Relaxed crystal structures

LiScAl2 (Fm-3m), relaxed in r2SCAN:
{"group": "Fm-3m", "cell": {"a": 6.573}, "sites": [["Al", "8c", 0.25, 0.25, 0.25], ["Sc", "4a", 0, 0, 0], ["Li", "4b", 0.5, 0.5, 0.5]]}

LiScAl2 (F-43m), relaxed in r2SCAN:
{"group": "F-43m", "cell": {"a": 6.467}, "sites": [["Al", "4a", 0, 0, 0], ["Al", "4c", 0.25, 0.25, 0.25], ["Sc", "4b", 0.5, 0.5, 0.5], ["Li", "4d", 0.75, 0.75, 0.75]]}

Sc2BeAl (Fm-3m), relaxed in r2SCAN:
{"group": "Fm-3m", "cell": {"a": 6.578}, "sites": [["Sc", "8c", 0.25, 0.25, 0.25], ["Al", "4a", 0, 0, 0], ["Be", "4b", 0.5, 0.5, 0.5]]}

Sc2CuBe (Fm-3m), relaxed in r2SCAN:
{"group": "Fm-3m", "cell": {"a": 6.425}, "sites": [["Sc", "8c", 0.25, 0.25, 0.25], ["Cu", "4a", 0, 0, 0], ["Be", "4b", 0.5, 0.5, 0.5]]}

ScCo2Be (Fm-3m), relaxed in r2SCAN:
{"group": "Fm-3m", "cell": {"a": 5.72}, "sites": [["Co", "8c", 0.25, 0.25, 0.25], ["Sc", "4a", 0, 0, 0], ["Be", "4b", 0.5, 0.5, 0.5]]}
